Relaxed surfaces of KMo4O6 (P4/mbm)

Miller indices refer to the conventional cell with roughly a = 9.6 Å, c = 2.9 Å. A slab's termination, or an adsorbate's site, needn't be the most stable one. Unless it was free, the lattice is the bulk crystal's, which may come from another functional.

A (110) slab (8 K, 32 Mo and 48 O atoms), relaxed in PBEsol with the first 32 atoms held:
88
Lattice="5.7368 0 0 0 13.5505 0 0 0 29.1105" pbc="T T F"
Mo 0 3.388 12.532
Mo 2.868 3.388 12.532
O 0 1.325 12.6
O 2.868 1.325 12.6
O 0 5.45 12.6
O 2.868 5.45 12.6
Mo 1.434 10.163 13.085
Mo 4.303 10.163 13.085
O 0 8.731 13.23
O 2.868 8.731 13.23
O 0 11.595 13.23
O 2.868 11.595 13.23
O 1.434 3.388 13.964
O 4.303 3.388 13.964
K 1.434 0 14.555
K 4.303 0 14.555
K 1.434 6.775 14.555
K 4.303 6.775 14.555
O 1.434 10.163 15.147
O 4.303 10.163 15.147
O 0 1.955 15.881
O 2.868 1.955 15.881
O 0 4.82 15.881
O 2.868 4.82 15.881
Mo 1.434 3.388 16.026
Mo 4.303 3.388 16.026
O 0 8.101 16.511
O 2.868 8.101 16.511
O 0 12.225 16.511
O 2.868 12.225 16.511
Mo 0 10.163 16.579
Mo 2.868 10.163 16.579
K 1.434 0.117 8.078
K 1.434 6.658 8.078
O 1.434 3.388 8.411
O 4.303 3.388 8.428
O 0.004 8.783 9.061
O 2.865 8.783 9.061
O 0.004 11.543 9.061
O 2.865 11.543 9.061
Mo 1.434 10.163 9.344
Mo 4.303 10.163 9.332
Mo 2.875 3.388 9.74
Mo 5.73 3.388 9.74
O 0.001 1.324 9.765
O 2.867 1.324 9.765
O 0.001 5.451 9.765
O 2.867 5.451 9.765
Mo 1.434 1.503 11.193
Mo 4.303 1.49 11.168
Mo 1.434 5.272 11.193
Mo 4.303 5.285 11.168
O 1.434 7.361 11.167
O 4.303 7.366 11.196
Mo 2.871 8.779 11.187
Mo 5.734 8.779 11.187
Mo 2.871 11.547 11.187
Mo 5.734 11.547 11.187
O 1.434 12.965 11.167
O 4.303 12.96 11.196
O 1.434 0.591 17.915
O 4.303 0.586 17.943
Mo 0.003 2.004 17.924
Mo 2.866 2.004 17.924
Mo 0.003 4.772 17.924
Mo 2.866 4.772 17.924
O 1.434 6.184 17.915
O 4.303 6.19 17.943
Mo 1.434 8.266 17.943
Mo 4.303 8.279 17.917
Mo 4.303 12.047 17.917
Mo 1.434 12.06 17.943
O 2.87 8.1 19.345
O 5.736 8.1 19.345
O 2.87 12.226 19.345
O 5.736 12.226 19.345
Mo 0.007 10.163 19.371
Mo 2.861 10.163 19.371
Mo 1.434 3.388 19.779
Mo 4.303 3.388 19.766
O 2.872 2.008 20.049
O 5.733 2.008 20.049
O 2.872 4.768 20.049
O 5.733 4.768 20.049
O 1.434 10.163 20.683
O 4.303 10.163 20.699
K 4.303 6.892 21.032
K 4.303 13.434 21.032

A (110) slab (4 K, 16 Mo and 24 O atoms), relaxed in PBEsol with the first 16 atoms held:
44
Lattice="2.8684 0 0 0 13.5505 0 0 0 28.5189" pbc="T T F"
Mo 0 3.388 12.532
O 0 1.325 12.6
O 0 5.45 12.6
Mo 1.434 10.163 13.085
O 0 8.731 13.23
O 0 11.595 13.23
O 1.434 3.388 13.964
K 1.434 0 14.555
K 1.434 6.775 14.555
O 1.434 10.163 15.147
O 0 1.955 15.881
O 0 4.82 15.881
Mo 1.434 3.388 16.026
O 0 8.101 16.511
O 0 12.225 16.511
Mo 0 10.163 16.579
K 1.434 0.048 8.207
K 1.434 6.727 8.207
O 1.434 3.388 8.37
O 0 8.728 9.04
O 0 11.598 9.04
Mo 1.434 10.163 9.303
O 0 1.33 9.728
Mo 0 3.388 9.743
O 0 5.445 9.728
O 1.434 7.357 11.134
O 1.434 12.969 11.134
Mo 1.434 1.5 11.185
Mo 1.434 5.275 11.185
Mo 0 8.788 11.179
Mo 0 11.538 11.179
O 1.434 0.596 17.896
Mo 0 2.006 17.924
Mo 0 4.77 17.924
O 1.434 6.179 17.896
Mo 1.434 8.261 17.936
Mo 1.434 12.065 17.936
O 0 8.098 19.302
O 0 12.227 19.302
Mo 0 10.163 19.384
Mo 1.434 3.388 19.765
O 0 2.056 20.027
O 0 4.719 20.027
O 1.434 10.163 20.634

A (100) slab (4 K, 16 Mo and 24 O atoms), relaxed in PBEsol with the first 22 atoms held:
44
Lattice="2.8684 0 0 0 9.5816 0 0 0 34.8743" pbc="T T F"
O 0 5.236 12.571
O 1.434 2.814 13.065
Mo 1.434 6.146 13.686
Mo 0 3.826 14.077
O 0 7.262 14.596
K 1.434 0 15.042
O 0 2.32 15.487
Mo 0 5.755 16.006
Mo 1.434 3.435 16.397
O 1.434 6.768 17.019
O 0 9.136 17.362
O 0 4.345 17.513
O 1.434 1.977 17.855
Mo 1.434 8.226 18.477
Mo 0 0.964 18.868
O 0 7.111 19.387
K 1.434 4.791 19.833
O 0 2.471 20.278
Mo 0 8.617 20.797
Mo 1.434 1.356 21.188
O 1.434 7.605 21.81
O 0 0.446 22.303
O 0 9.171 7.809
O 1.434 2.102 8.401
Mo 1.434 8.364 8.914
Mo 0 1.117 9.256
O 0 7.132 9.621
K 1.434 4.77 10.381
O 0 2.527 10.733
Mo 0 8.629 11.188
Mo 1.434 1.357 11.619
O 1.434 7.567 12.157
O 0 0.395 12.712
O 0 5.185 22.162
O 1.434 2.776 22.718
Mo 1.434 6.148 23.256
Mo 0 3.838 23.687
O 0 7.318 24.141
K 1.434 9.56 24.493
O 0 2.341 25.253
Mo 0 5.908 25.618
Mo 1.434 3.573 25.96
O 1.434 6.892 26.473
O 0 4.38 27.066

A (210) slab (6 K, 24 Mo and 36 O atoms), relaxed in PBEsol with the first 33 atoms held:
66
Lattice="2.8684 0 0 0 21.4252 0 0 0 31.3345" pbc="T T F"
O 0 16.501 12.443
K 1.434 10.713 12.575
O 0 4.924 12.707
Mo 0 1.294 13.006
O 1.434 14.113 13.085
Mo 0 6.859 13.424
O 1.434 2.653 13.459
O 0 8.837 14.011
Mo 1.434 4.609 14.111
O 0 19.414 14.079
Mo 1.434 20.819 14.394
O 0 12.149 14.451
K 1.434 17.14 14.718
O 0 0.707 14.984
Mo 1.434 13.461 15.041
Mo 1.434 8.246 15.324
O 0 4.018 15.424
O 0 14.866 15.357
Mo 0 5.996 16.012
O 1.434 10.203 15.976
Mo 0 11.561 16.429
O 1.434 20.167 16.35
O 0 7.931 16.728
K 1.434 2.143 16.86
O 0 17.779 16.992
Mo 0 14.149 17.291
O 1.434 5.543 17.37
O 1.434 15.508 17.744
Mo 0 19.714 17.709
O 0 0.267 18.296
O 0 10.844 18.364
Mo 1.434 17.464 18.396
Mo 1.434 12.249 18.679
O 1.434 15.858 7.834
O 0 13.407 8.486
Mo 0 15.477 9.038
Mo 1.434 13.258 9.836
O 0 17.368 9.755
O 0 20.766 10.186
Mo 1.434 0.558 10.819
K 1.434 4.214 10.819
O 0 2.003 10.969
Mo 1.434 16.791 11.032
O 0 12.514 11.063
Mo 0 14.57 11.721
O 1.434 18.745 11.731
O 1.434 7.266 12.122
Mo 0 20.092 12.154
O 0 3.55 18.728
K 1.434 8.43 18.875
Mo 1.434 4.878 19.302
O 0 13.536 19.364
O 0 6.314 19.567
Mo 1.434 21.083 19.605
O 0 16.82 19.688
O 1.434 1.65 20.273
Mo 0 18.812 20.357
Mo 0 3.005 20.708
K 1.434 15.204 20.868
O 0 20.759 20.96
Mo 0 5.722 21.523
O 1.434 18.278 21.562
O 1.434 7.003 21.847
O 0 2.454 22.751
Mo 1.434 3.809 22.862
O 0 4.999 23.523

A (310) slab (8 K, 32 Mo and 48 O atoms), relaxed in PBEsol with the first 34 atoms held:
88
Lattice="2.8684 0 0 0 30.2998 0 0 0 29.6517" pbc="T T F"
Mo 1.434 11.92 12.454
O 0 23.929 12.484
Mo 0 27.565 12.701
O 0 7.934 12.766
O 1.434 21.474 12.782
O 0 16.12 12.952
O 0 11.15 13.67
O 1.434 5.795 13.84
O 0 19.336 13.856
Mo 0 30.005 13.921
O 0 3.341 14.138
Mo 1.434 15.35 14.168
Mo 0 13.025 14.531
O 0 26.582 14.515
O 1.434 0.986 14.561
Mo 1.434 20.552 14.626
K 1.434 9.09 14.826
K 1.434 24.24 14.826
Mo 1.434 27.927 15.025
Mo 0 5.155 15.121
O 1.434 17.194 15.09
O 0 21.898 15.137
Mo 1.434 2.83 15.483
O 0 14.839 15.514
Mo 0 18.475 15.731
O 1.434 12.384 15.812
O 0 29.143 15.796
O 0 7.03 15.982
O 0 2.06 16.7
O 0 10.246 16.886
O 1.434 27.005 16.87
Mo 0 20.915 16.951
Mo 1.434 6.26 17.198
O 0 24.551 17.168
O 0 7.187 7.836
O 1.434 23.972 7.866
O 0 21.535 8.11
Mo 0 17.79 8.283
O 0 14.355 8.394
O 1.434 19.153 8.394
Mo 1.434 8.294 8.642
O 0 9.69 8.934
Mo 1.434 15.595 8.926
K 1.434 12.093 8.979
Mo 0 23.4 8.981
O 1.434 4.985 9.188
Mo 1.434 21.052 9.409
Mo 0 6.186 9.69
O 0 16.819 9.905
O 0 25.198 9.991
O 0 20.213 10.581
O 1.434 14.846 10.787
Mo 0 8.757 10.887
O 0 28.511 10.855
O 0 12.439 11.1
Mo 1.434 24.432 11.14
O 0 5.315 11.536
O 1.434 10.074 11.47
Mo 0 22.12 11.473
Mo 1.434 29.621 11.655
K 1.434 3.119 11.923
K 1.434 18.184 11.881
O 0 0.699 12.03
Mo 1.434 6.7 12.01
Mo 0 14.238 12.102
O 1.434 26.283 12.108
Mo 0 3.918 17.619
K 1.434 15.019 17.62
O 0 17.464 17.594
O 1.434 22.184 17.617
K 1.434 0.02 17.7
Mo 1.434 11.53 17.756
Mo 1.434 18.849 18.012
O 1.434 8.11 18.247
O 0 12.806 18.206
Mo 0 26.355 18.153
O 0 5.761 18.503
Mo 1.434 24.054 18.502
Mo 0 9.458 18.613
O 1.434 3.275 18.746
O 0 20.012 18.893
O 0 28.279 19.112
O 0 23.235 19.715
Mo 1.434 27.362 20.209
K 1.434 21.446 20.597
Mo 0 25.054 20.654
O 0 26.952 21.524
O 1.434 24.354 21.782
